Relaxed structures: P63/mmc CrSb(0001) on Fm-3m Ir(111)

3 cells of CrSb(0001) on 7 of Ir(111), with [01-10] along [2-31]; the film is strained by −0.5% and −0.5% in the plane and +0.6% along its normal. The learned potential PET-MAD placed the film on the substrate, for up to three pairs of terminations. DFT then relaxed up to 6 Å on each side of the interface, with the rest of the substrate held and the rest of the film rigid, and the same atoms of each slab alone.

The strained slab of P63/mmc CrSb(0001) alone (15 Cr and 15 Sb atoms), relaxed in r2SCAN+rVV10:
30
Lattice="-1.355 7.0409 0 -5.4201 -4.694 0 0 0 25.6" pbc="T T F"
Cr -4.508 -0.007 6.619
Cr -0.443 0.775 6.619
Cr -3.153 3.905 6.619
Sb -4.055 -2.355 7.92
Sb -2.7 1.557 7.92
Sb -1.345 5.469 7.92
Cr -4.506 -0.008 9.34
Cr -0.441 0.775 9.34
Cr -3.151 3.904 9.34
Sb -2.247 -0.79 10.706
Sb -4.957 2.339 10.706
Sb -0.892 3.121 10.706
Cr -4.506 -0.008 12.108
Cr -0.441 0.774 12.108
Cr -3.151 3.904 12.108
Sb -4.054 -2.355 13.492
Sb -2.699 1.557 13.492
Sb -1.344 5.468 13.492
Cr -4.506 -0.008 14.875
Cr -0.441 0.774 14.875
Cr -3.151 3.904 14.875
Sb -2.248 -0.79 16.257
Sb -4.957 2.339 16.257
Sb -0.892 3.121 16.257
Cr -4.506 -0.008 17.64
Cr -0.441 0.774 17.64
Cr -3.151 3.904 17.64
Sb -4.054 -2.355 19.023
Sb -2.699 1.557 19.023
Sb -1.344 5.468 19.023
